Relaxed structures: amorphous Co78Nb15P7

A learned potential made each cell by melting and quenching, and DFT then relaxed it at 0 K.

A cell of the glass, with its volume free (Co78Nb15P7), relaxed in r2SCAN:
100
Lattice="10.6003 0 0 0 10.6003 0 0 0 10.6003" pbc="T T T"
Co 4.104 0.45 0.077
P 7.034 6.169 0.137
Nb 4.75 8.198 0.129
Co 8.101 0.604 0.371
P 9.486 9.489 0.391
Co 1.808 0.874 0.607
Nb 9.634 6.933 0.585
Nb 5.975 2.033 0.742
Co 9.382 4.461 1.086
Co 7.126 4.18 1.212
Co 6.208 9.936 1.385
Co 0.829 9.237 1.473
Nb 0.544 2.815 1.652
Nb 2.368 7.146 1.75
Co 10.077 0.58 1.775
Nb 5.029 5.457 1.776
Co 6.641 7.57 1.79
Co 3.186 9.809 1.812
Co 2.466 4.647 1.857
Co 3.376 2.176 2.014
Co 8.466 2.414 2.136
P 0.405 5.448 2.185
Co 8.584 8.892 2.248
Co 4.907 0.587 2.75
Co 8.509 6.236 2.763
Co 4.502 8.184 2.847
Co 1.75 0.677 3.058
Co 6.005 2.634 3.15
Co 10.591 7.502 3.133
P 3.675 3.95 3.405
P 7.349 4.45 3.353
Nb 8.038 0.396 3.541
Co 9.701 4.215 3.53
Co 6.302 9.295 3.677
Co 10.556 9.842 3.763
Co 10.207 1.762 3.903
Co 1.591 3.202 3.882
Co 2.138 8.67 3.86
Co 3.726 6.367 4.075
Nb 6.492 6.828 4.221
Co 1.304 5.767 4.266
Co 3.647 10.272 4.411
Co 3.872 2.099 4.524
Co 5.375 4.558 4.491
Co 8.755 8.336 4.503
Co 7.978 2.706 4.645
Co 5.87 0.735 4.989
Co 9.439 6.197 5.005
Co 0.563 8.196 5.468
Nb 1.531 1.058 5.619
Co 7.545 4.771 5.621
Nb 10.448 3.547 5.77
Co 9.613 10.436 5.839
Nb 3.007 4.342 5.872
Nb 4.772 8.609 5.871
Co 7.29 9.362 5.932
Co 2.667 7.046 6.029
P 7.877 1.164 6.157
Nb 5.704 2.938 6.451
Co 0.614 5.883 6.544
Co 5.055 5.963 6.474
Co 3.953 0.876 6.577
Co 7.205 7.037 6.661
Co 2.531 9.503 6.787
Co 9.464 7.85 6.956
Co 8.996 5.446 7.239
Co 8.451 3.094 7.302
Co 6.183 0.343 7.36
Co 0.076 1.723 7.624
Co 0.368 9.977 7.598
Co 2.195 3.06 7.76
Co 1.268 7.76 7.797
Co 6.775 4.778 7.869
Co 8.176 9.363 8.129
Co 4.259 4.457 8.163
Co 3.633 7.467 8.193
Co 6.032 8.521 8.172
Co 8.611 0.895 8.315
Co 10.594 3.996 8.345
Co 2.128 5.435 8.274
Co 4.259 10.008 8.444
Co 2.3 0.87 8.542
Co 4.666 1.888 8.707
Co 8.043 6.946 8.848
Co 10.405 6.24 8.868
Co 6.952 2.387 8.986
Co 5.58 6.408 8.998
Co 10.093 8.525 9.191
Co 8.465 4.644 9.529
Co 6.298 10.555 9.611
P 0.943 2.431 9.687
Co 10.563 0.382 9.82
Nb 2.188 9.332 9.753
Co 5.681 4.208 9.968
Co 1.625 7.085 10.049
Co 9.209 2.529 10.098
Nb 3.204 3.231 10.328
Co 3.558 5.766 10.279
Co 7.517 8.662 10.369
Co 0.937 4.801 10.46

A cell of the glass, with its volume free (Co78Nb15P7), relaxed in r2SCAN:
100
Lattice="10.5909 0 0 0 10.5909 0 0 0 10.5909" pbc="T T T"
Co 8.767 6.717 0.023
Co 9.996 0.764 0.113
Co 1.671 9.922 0.067
P 7.652 0.844 0.151
Co 3.753 8.552 0.18
Nb 4.584 4.652 0.524
Co 3.782 0.559 0.608
Co 0.411 3.205 0.67
P 5.455 7.029 0.732
Co 8.5 9.235 0.782
Co 1.33 7.582 0.879
Co 8.474 2.625 1.039
Nb 5.934 9.826 1.011
Co 5.71 2.124 1.152
Co 1.774 5.028 1.264
Co 3.054 2.861 1.516
Nb 7.228 4.813 1.502
Co 1.504 1.135 1.688
Co 9.85 5.011 1.656
Co 3.339 6.752 1.717
Co 0.04 9.613 1.671
Co 9.744 7.401 1.917
Co 7.236 7.579 1.964
P 10.142 1.947 2.339
Co 8.487 0.422 2.353
Nb 2.804 9.584 2.398
Co 4.866 8.23 2.729
Co 4.461 0.99 2.862
Co 5.461 5.953 2.872
Co 5.108 3.504 3.012
Co 1.014 3.57 3.108
Co 7.077 2.089 3.199
Co 3.184 4.939 3.222
Co 0.762 6.044 3.212
Co 8.796 3.647 3.305
Co 8.468 6.173 3.532
Co 8.648 8.895 3.467
Co 6.361 9.965 3.473
Co 0.526 0.174 3.615
Co 0.542 8.342 3.609
P 3.254 2.715 3.824
Co 2.647 7.385 3.79
Co 9.969 1.985 4.564
Nb 6.66 4.548 4.622
Nb 6.563 7.601 4.643
Co 4.352 9.451 4.719
Co 7.933 0.397 4.793
P 2.079 9.496 4.807
Co 2.995 0.877 4.944
Co 4.256 6.421 4.986
Nb 5.466 1.697 5.163
Nb 10.016 4.698 5.223
Co 1.919 5.42 5.225
Co 9.772 7.358 5.207
P 9.871 9.733 5.167
Co 1.627 3.002 5.318
Co 4.102 3.983 5.697
Co 8.138 2.651 5.782
Co 0.839 0.644 5.953
Co 1.849 7.673 6.02
P 6.087 9.584 6.115
Co 8.027 6.118 6.341
Co 8.172 8.904 6.293
Co 9.228 0.571 6.781
Co 10.456 2.574 6.834
Co 5.462 5.877 6.807
Co 4.267 8.111 6.848
Co 2.44 9.884 6.934
Co 6.937 0.823 7.039
Co 4.551 0.202 7.055
Co 6.745 3.846 7.092
Co 0.268 6.451 7.143
Co 10.511 8.918 7.165
Co 1.35 4.368 7.343
Nb 2.728 2.119 7.429
Co 3.006 6.024 7.407
Co 6.591 7.768 7.578
Co 5.218 2.38 7.718
Co 9.22 4.56 7.708
Co 8.947 7.353 8.235
Nb 0.544 0.309 8.515
Co 4.467 4.455 8.462
Nb 8.427 2.214 8.63
Nb 2.081 8.164 8.672
Nb 8.252 9.805 8.827
Co 5.197 9.206 8.91
Co 0.227 3.002 9.009
Nb 7.02 5.537 8.979
Co 4.765 6.861 9.039
Co 3.306 10.588 9.031
Co 5.86 0.805 9.343
Nb 0.318 5.675 9.604
Co 2.357 4 9.664
Co 4.155 2.384 9.788
Co 6.488 3.292 9.843
Co 6.943 7.922 9.95
Co 10.303 8.587 9.918
Co 2.782 6.238 10.041
Co 1.925 1.736 10.1
Co 8.923 4.29 10.119

A cell of the glass, with its volume free (Co78Nb15P7), relaxed in r2SCAN:
100
Lattice="10.6005 0 0 0 10.6005 0 0 0 10.6005" pbc="T T T"
Nb 9.58 0.178 0.011
Co 2.765 3.749 0.135
Co 0.071 4.294 0.066
Co 1.178 1.908 0.24
Nb 5.446 2.461 0.372
Co 8.31 5.912 0.399
Nb 4.097 7.939 0.447
P 4.341 10.579 0.376
Co 1.852 10.24 0.555
Co 6.694 7.998 0.923
Co 8.019 3.628 1.016
Co 0.047 6.733 0.955
Co 7.624 1.387 1.427
Co 3.153 1.586 1.549
Co 10.014 2.389 1.59
Nb 5.812 5.442 1.602
Co 1.926 8.07 1.607
Co 10.461 9.074 1.712
Co 2.844 5.863 1.837
Co 8.092 9.598 1.88
Co 1.593 3.377 2.119
Co 5.766 9.949 2.09
Co 8.719 7.356 2.305
Co 3.995 3.7 2.356
Co 3.456 9.795 2.435
Nb 10.222 4.904 2.662
Co 5.043 7.668 2.838
Nb 1.186 0.486 2.889
Co 9.352 0.524 2.874
Co 6.303 3.161 2.867
Co 7.868 5.041 3.08
Co 4.589 1.201 3.309
Co 8.569 2.775 3.318
Co 0.61 7.103 3.286
Co 6.891 0.847 3.573
P 6.781 6.674 3.816
Co 4.494 5.481 3.876
Co 2.746 2.515 3.995
Co 2.253 4.944 3.954
Nb 2.821 7.96 4.043
Co 10.033 9.153 4.049
Nb 7.419 9.04 4.246
Co 0.321 3.071 4.284
Co 5.011 9.568 4.386
Co 9.161 6.899 4.571
Co 4.898 3.076 4.737
Co 3.022 0.013 4.827
Nb 9.316 1.104 5.236
Co 7.131 2.407 5.246
P 1.435 1.39 5.335
Co 0.465 5.546 5.26
Co 5.178 7.271 5.326
Nb 8.851 4.334 5.45
Co 6.389 4.937 5.372
Co 0.625 7.904 5.62
Co 5.236 0.823 5.827
Co 1.814 3.821 6.14
Co 4.025 4.735 6.094
Co 7.425 6.965 6.127
Co 2.739 6.671 6.231
Co 8.91 9.026 6.335
Co 0.513 10.176 6.272
Co 3.654 2.444 6.744
Co 6.449 9.137 6.726
Nb 4.011 8.95 6.776
P 7.311 0.797 6.873
Co 9.618 6.804 6.945
Co 0.402 2.035 7.066
Co 2.685 0.478 7.278
Co 8.677 2.731 7.322
Nb 6.182 3.205 7.377
Co 1.681 8.791 7.61
Co 7.918 5.184 7.695
Nb 5.329 6.157 7.708
Co 9.407 0.478 7.885
Nb 10.571 4.484 7.884
P 1.171 6.721 7.903
Co 2.697 4.99 8.107
Co 9.979 8.823 8.432
Nb 5.296 0.546 8.461
Co 7.775 7.489 8.483
Co 7.711 9.786 8.613
Co 1.815 2.89 8.687
Co 3.255 7.294 8.707
Co 4.27 3.455 8.811
Co 0.983 0.281 8.886
Co 5.543 8.598 9.014
Co 3.201 9.62 9.209
Co 10.073 2.293 9.323
Co 9.933 6.493 9.328
Co 7.562 1.778 9.438
P 8.541 3.89 9.395
Co 3.207 1.397 9.664
Co 6.463 4.373 9.72
Co 1.117 8.354 9.939
P 6.252 6.587 9.97
Co 4.239 5.446 10.184
Co 1.805 5.934 10.22
Co 8.93 8.295 10.555
Co 6.724 10.315 10.589

A cell of the glass, with its volume free (Co78Nb15P7), relaxed in r2SCAN:
100
Lattice="10.5987 0 0 0 10.5987 0 0 0 10.5987" pbc="T T T"
Co 9.182 3.723 0.037
Co 7.368 8.556 0.018
Nb 0.981 7.204 0.306
Co 2.425 2.717 0.514
Co 2.567 9.555 0.683
Co 6.795 3.762 0.799
Co 0.553 4.644 0.795
Co 6.486 0.062 0.918
Co 8.383 1.538 0.924
Co 4.502 5.983 1.18
Co 6.784 6.509 1.201
Nb 4.907 8.608 1.163
Co 9.03 9.8 1.242
Co 4.21 0.935 1.36
Co 0.039 2.451 1.486
P 2.384 5.501 1.623
Co 9.156 7.407 1.584
Co 4.374 3.57 1.7
Co 8.743 5.063 1.935
Co 1.748 0.924 1.989
Co 0.632 9.186 2.075
Co 2.774 7.591 2.298
Co 7.139 8.72 2.392
P 7.734 0.365 2.714
Co 6.001 2.131 2.711
Co 2.118 3.559 2.665
Co 8.237 2.952 2.785
Co 6.22 4.8 2.921
Co 3.096 9.759 3.005
Co 9.845 0.954 3.139
Co 5.343 7.131 3.133
Nb 0.37 6.25 3.208
Co 10.379 3.849 3.412
Co 7.763 6.675 3.448
Co 3.554 5.628 3.504
Nb 5.376 10.323 3.545
Co 3.439 1.623 3.559
Nb 9.266 8.899 3.82
Co 1.253 10.483 4.125
P 1.366 8.322 4.195
Co 1.108 2.182 4.259
Co 4.442 3.611 4.273
Co 8.499 4.785 4.4
Co 6.593 8.311 4.672
Co 6.78 3.238 4.789
Co 7.611 0.652 4.854
Co 1.941 4.243 4.892
Nb 3.998 8.072 5.073
Co 5.214 1.659 5.345
Co 5.913 5.748 5.298
Nb 9.287 2.443 5.512
Co 1.981 6.658 5.498
Co 3.385 0.117 5.577
Co 9.869 10.465 5.572
P 3.749 5.377 5.715
Co 10.324 7.698 5.724
Co 8.098 6.718 5.882
P 1.019 0.933 6.049
Co 3.076 2.451 6.094
Nb 10.461 5.143 6.064
Co 5.735 10.152 6.132
Co 8.059 9.013 6.226
Co 1.652 9.168 6.32
Co 7.713 4.342 6.613
Co 5.987 7.88 6.907
Co 0.925 2.937 7.019
P 8.273 0.358 7.065
Co 6.866 1.971 7.054
Nb 5.036 3.849 7.326
Co 2.331 4.792 7.264
Co 4.21 6.428 7.694
Co 4.579 1.133 7.795
Nb 3.856 9.146 7.821
Nb 10.163 9.279 7.815
Co 2.003 0.609 7.859
Co 10.065 1.23 7.89
Co 6.768 5.94 7.889
Co 9.509 6.602 7.857
Nb 1.477 7.022 7.947
Co 9.413 3.715 8.03
Co 6.488 10.038 8.282
Co 7.825 8.108 8.399
Co 2.86 2.773 8.506
Co 7.146 3.643 8.95
Co 0.365 5.039 9.039
Co 1.635 9.211 9.132
P 8.744 2.059 9.395
Co 5.652 7.5 9.41
Co 0.685 2.739 9.533
Co 6.492 1.457 9.61
Co 8.473 10.48 9.574
Nb 2.933 4.996 9.757
Co 5.548 5.174 9.834
Co 2.894 0.834 9.919
Co 4.726 2.855 9.946
Co 4.821 10.262 9.893
Nb 8.354 5.956 9.968
Co 3.352 7.603 9.964
Co 9.73 8.376 9.994
Nb 0.305 0.303 10.429
